Relaxed structures from a DFT study of the aqueous equilibrium [Zr(OH)2(H2O)6]²⁺ + NO3⁻ + H⁺ ⇌ [Zr(NO3)(OH)(H2O)5]²⁺ + 2 H2O; ligand, in any protonation state: nitrate

They can include metastable forms and fragments. Learned potentials proposed many of the starting structures.

A dissolved species (11 H, 1 N, 9 O and 1 Zr atoms, charge +2, singlet), relaxed in B3LYP-D4 in a continuum of water:
22
pbc="F F F"
Zr -0.034 0.178 -0.199
O -0.84 -1.637 -1.316
N -2.085 -1.327 -1.289
O -2.32 -0.243 -0.679
O -2.935 -2.011 -1.8
O -1.092 1.854 0.852
O 1.717 -0.161 -1.581
O 1.176 -1.675 0.556
O 1.6 1.179 0.927
O -0.3 1.397 -1.713
O -0.933 -0.627 1.706
H -1.067 1.943 1.821
H -1 2.748 0.481
H 2.573 -0.511 -1.282
H 1.895 0.531 -2.24
H 1.347 -2.407 -0.06
H 2.011 -1.516 1.028
H 2.505 0.823 0.922
H 1.44 1.56 1.808
H -1.104 1.92 -1.855
H -0.693 -1.535 1.96
H -1.861 -0.483 1.954

A dissolved species (13 H, 1 N, 10 O and 1 Zr atoms, charge +2, singlet), relaxed in B3LYP-D4 in a continuum of water:
25
pbc="F F F"
Zr 0.072 0.223 -0.18
O -0.31 -1.921 -0.981
N -0.217 -3.122 -0.552
O -0.098 -3.337 0.67
O -0.255 -4.037 -1.369
O 0.973 0.286 -1.925
O -0.238 -0.928 1.715
O 1.962 -0.946 0.295
O 1.421 1.63 0.928
O -1.303 1.434 1.311
O -0.48 2.239 -1.126
O -2.054 -0.029 -0.853
H 1.454 -0.456 -2.32
H -0.225 -1.911 1.563
H -1.047 -0.705 2.205
H 2.748 -0.792 -0.254
H 2.265 -1.055 1.212
H 1.266 2.589 0.884
H 2.384 1.494 0.912
H -2.099 1.885 0.984
H -0.894 2.036 1.955
H -0.622 3.034 -0.586
H 0.095 2.496 -1.867
H -2.525 0.72 -1.257
H -2.274 -0.827 -1.364

A dissolved species (9 H, 1 N, 8 O and 1 Zr atoms, charge +2, singlet), relaxed in B3LYP-D4 in a continuum of water:
19
pbc="F F F"
Zr 0.02 0.347 0.173
O 0.581 -0.809 2.056
N 1.846 -0.755 1.87
O 2.163 -0.141 0.795
O 2.647 -1.23 2.624
O -0.016 2.031 1.029
O -1.879 -0.426 1.005
O 0.012 -1.636 -0.892
O -1.435 1.027 -1.358
O 1.307 0.901 -1.535
H -0.046 2.895 1.459
H -2.665 -0.528 0.44
H -1.918 -1.118 1.687
H -0.471 -2.426 -0.597
H 0.674 -1.917 -1.545
H -1.844 0.399 -1.979
H -2.1 1.703 -1.142
H 2.197 0.54 -1.691
H 0.928 1.142 -2.398

A dissolved species (11 H, 1 N, 9 O and 1 Zr atoms, charge +2, singlet), relaxed in B3LYP-D4 in a continuum of water:
22
pbc="F F F"
Zr 0.252 -0.174 0.005
O 0.631 -0.517 -2.301
N 1.365 0.508 -2.43
O 1.486 1.187 -1.348
O 1.905 0.822 -3.46
O 1.766 -1.408 0.167
O 1.526 0.834 1.558
O -1.725 0.11 -1.104
O -0.479 1.985 0.396
O -0.657 -2.216 -0.308
O -0.945 -0.487 1.854
H 2.67 -1.193 0.44
H 1.194 1.63 2.007
H 2.027 0.311 2.205
H -2.481 0.548 -0.679
H -2.082 -0.539 -1.733
H -1.325 2.086 0.866
H -0.52 2.58 -0.372
H -0.181 -2.969 0.081
H -1.608 -2.377 -0.184
H -1.811 -0.929 1.813
H -1.006 0.21 2.529

A dissolved species with 12 outer waters (35 H, 1 N, 21 O and 1 Zr atoms, charge +2, singlet), relaxed in B3LYP-D4 in a continuum of water:
58
pbc="F F F"
Zr -0.709 0.048 -0.873
O -1.774 -1.111 -2.565
N -2.977 -0.825 -2.243
O -3.078 -0.122 -1.198
O -3.93 -1.197 -2.892
O -1.515 1.377 0.773
O 0.907 0.178 -2.396
O 0.351 -2.019 -0.967
O 1.057 0.49 0.418
O -1.09 1.724 -1.863
O -1.539 -1.308 0.677
H -1.398 1.025 1.67
H -1.201 2.335 0.794
H 1.701 -0.422 -2.406
H 1.187 1.097 -2.654
H 1.185 -2.101 -1.49
H 0.581 -2.332 -0.061
H 1.867 -0.082 0.306
H 0.878 0.448 1.398
H -1.808 2.359 -1.633
H -0.907 -1.842 1.212
H -2.398 -1.179 1.186
O -0.717 3.879 0.718
H -0.711 4.349 1.566
H 0.232 3.784 0.446
O 1.195 2.818 -2.848
H 0.25 2.667 -2.609
H 1.587 3.082 -1.988
O 1.778 3.184 -0.123
H 1.665 2.237 0.111
H 2.581 3.478 0.333
O 0.701 -4.839 3.062
H -0.063 -4.962 3.648
H 1.471 -4.994 3.633
O -4.352 1.578 1.084
H -4.508 2.225 1.788
H -3.397 1.651 0.882
O 0.744 -2.462 1.721
H 0.814 -1.71 2.347
H 0.73 -3.294 2.255
O 0.726 0.028 3.032
H -0.104 0.235 3.491
H 1.43 0.349 3.617
O 2.742 -1.697 -2.167
H 3.341 -2.164 -2.801
H 3.199 -1.61 -1.304
O -3.831 -1.001 1.913
H -3.767 -1.043 2.879
H -4.124 -0.079 1.709
O 3.112 -1.243 0.51
H 3.842 -1.007 1.103
H 2.563 -1.887 1.003
O 4.312 -2.974 -3.997
H 4.679 -3.818 -3.689
H 5.086 -2.457 -4.272
O -2.829 3.754 -1.142
H -2.173 3.986 -0.452
H -3.594 3.415 -0.651

A dissolved species with 12 outer waters (35 H, 1 N, 21 O and 1 Zr atoms, charge +2, singlet), relaxed in B3LYP-D4 in a continuum of water:
58
pbc="F F F"
Zr -0.972 -0.119 -0.948
O -1.873 -1.878 -2.169
N -3.103 -1.552 -2.065
O -3.306 -0.525 -1.356
O -3.99 -2.178 -2.602
O -1.975 1.689 -0.076
O 0.771 -0.375 -2.302
O 0.138 -1.985 -0.254
O 0.613 0.872 0.177
O -1.376 0.988 -2.623
O -1.875 -0.795 0.937
H -1.759 1.823 0.875
H -1.774 2.571 -0.503
H 1.547 -0.957 -2.089
H 0.622 -0.342 -3.284
H 1.057 -2.148 -0.59
H 0.167 -2.127 0.729
H 1.522 0.483 0.338
H 0.337 1.357 1.005
H -2.226 1.45 -2.669
H -1.297 -1.178 1.651
H -2.695 -0.392 1.344
O 2.999 -0.13 0.78
H 3.714 0.525 0.79
H 2.854 -0.39 1.722
O -0.25 4.78 1.486
H 0.657 5.112 1.409
H -0.553 4.631 0.558
O -1.249 4.087 -0.994
H -0.603 3.853 -1.713
H -1.909 4.667 -1.404
O -0.789 -4.26 3.781
H -0.082 -4.915 3.892
H -1.1 -4.084 4.684
O 2.611 -1.936 -1.234
H 3.257 -2.632 -1.507
H 3.007 -1.391 -0.518
O 0.364 3.092 -2.918
H 1.243 2.85 -2.59
H -0.168 2.26 -2.863
O -4.067 0.251 1.98
H -4.155 1.169 1.674
H -4.033 0.317 2.948
O -0.062 -2.013 2.411
H -0.284 -2.819 2.938
H 0.729 -1.596 2.822
O -0.504 2.191 2.178
H -0.353 3.167 2.07
H -0.442 1.989 3.123
O 4.305 -3.908 -2.06
H 5.185 -3.596 -2.325
H 4.479 -4.58 -1.381
O 2.271 -0.833 3.331
H 2.854 -1.435 3.82
H 2.158 -0.064 3.914
O -0.151 -0.07 -4.796
H 0.293 0.613 -5.322
H -0.782 0.419 -4.215

A dissolved species with 12 outer waters (37 H, 1 N, 22 O and 1 Zr atoms, charge +2, singlet), relaxed in B3LYP-D4 in a continuum of water:
61
pbc="F F F"
Zr 0.689 -0.173 -1.042
O 1.533 -2.461 -1.49
N 1.82 -3.444 -0.75
O 1.113 -3.682 0.263
O 2.774 -4.166 -1.037
O 2.447 -0.018 -2.033
O -0.493 -1.58 0.222
O 2.016 -0.675 0.637
O 1.225 1.77 -0.019
O -1.294 0.849 -0.487
O 0.359 1.428 -2.605
O -0.524 -1.126 -2.598
H 3.091 -0.733 -1.936
H -0.02 -2.43 0.396
H -0.94 -1.294 1.067
H 2.894 -0.207 0.701
H 1.653 -0.771 1.564
H 0.735 2.56 -0.294
H 1.285 1.794 0.978
H -2.101 0.286 -0.591
H -1.346 1.247 0.426
H -0.444 2.006 -2.617
H 1.148 1.959 -2.878
H -1.293 -0.614 -2.994
H -0.844 -2.059 -2.441
O 4.371 0.564 0.77
H 4.786 0.503 1.645
H 4.253 1.515 0.621
O -3.134 3.832 2.765
H -3.393 4.428 2.044
H -3.975 3.513 3.13
O -3.523 -0.668 -0.913
H -3.388 -1.61 -0.722
H -4.35 -0.431 -0.465
O -1.462 1.803 2.005
H -2.059 2.543 2.27
H -0.566 2.001 2.353
O 2.19 -3.47 2.93
H 1.886 -3.67 2.022
H 1.862 -4.204 3.472
O -2.008 2.712 -2.534
H -2.184 3.661 -2.617
H -2.103 2.491 -1.589
O 1.239 1.8 2.649
H 1.386 0.894 2.999
H 1.822 2.39 3.15
O -1.555 -0.826 2.536
H -1.7 0.151 2.452
H -2.374 -1.21 2.884
O 2.831 2.359 -3.199
H 2.947 1.479 -2.756
H 3.176 3.009 -2.568
O -2.697 0.119 -3.476
H -2.547 1.077 -3.342
H -3.193 -0.153 -2.675
O 1.146 -0.95 3.14
H 0.169 -1.03 3.077
H 1.494 -1.871 3.229
O -1.347 -3.631 -2.181
H -2.302 -3.757 -2.299
H -1.184 -3.832 -1.246

A dissolved species with 12 outer waters (37 H, 1 N, 22 O and 1 Zr atoms, charge +2, singlet), relaxed in B3LYP-D4 in a continuum of water:
61
pbc="F F F"
Zr 0.471 -0.842 0.25
O 0.301 -2.964 -0.826
N 0.891 -4.073 -0.65
O 1.045 -4.526 0.495
O 1.291 -4.693 -1.648
O 1.375 -0.508 -1.539
O 0.105 -2.366 1.881
O 2.43 -1.923 0.549
O 1.708 0.392 1.63
O -1.115 -0.084 1.662
O 0.074 1.32 -0.319
O -1.496 -1.133 -0.75
H 1.579 -1.26 -2.13
H 0.523 -3.229 1.656
H -0.871 -2.572 1.885
H 3.156 -1.616 -0.014
H 2.796 -2.037 1.476
H 1.317 1.211 2.046
H 2.494 0.696 1.101
H -1.857 0.446 1.307
H -0.976 0.133 2.63
H -0.451 1.972 0.216
H -0.081 1.513 -1.263
H -2.17 -0.413 -0.594
H -1.453 -1.31 -1.742
O -2.53 2.406 -2.22
H -2.217 3.283 -1.911
H -1.737 1.969 -2.588
O -3.086 0.895 -0.057
H -2.944 1.506 -0.833
H -4.038 0.721 -0.015
O 1.315 -2.551 -3.548
H 1.347 -3.399 -3.059
H 1.797 -2.702 -4.375
O 3.313 -2.26 3.014
H 4.258 -2.475 3.077
H 3.216 -1.429 3.507
O -0.632 0.561 4.173
H -0.162 1.391 3.926
H -1.409 0.844 4.679
O -2.444 -2.991 1.311
H -2.349 -2.452 0.5
H -3.174 -2.58 1.798
O 3.539 0.973 -0.305
H 3.586 1.906 -0.563
H 2.916 0.562 -0.942
O 0.662 2.554 2.833
H -0.024 2.943 2.243
H 1.246 3.279 3.102
O -1.276 -1.453 -3.367
H -0.416 -1.915 -3.496
H -1.057 -0.518 -3.552
O -0.088 1.124 -3.109
H 0.423 1.677 -3.72
H 0.566 0.514 -2.672
O -1.311 3.18 1.042
H -1.425 3.87 0.346
H -2.178 2.75 1.123
O -1.646 4.854 -1.109
H -0.843 5.248 -1.487
H -2.284 5.583 -1.055
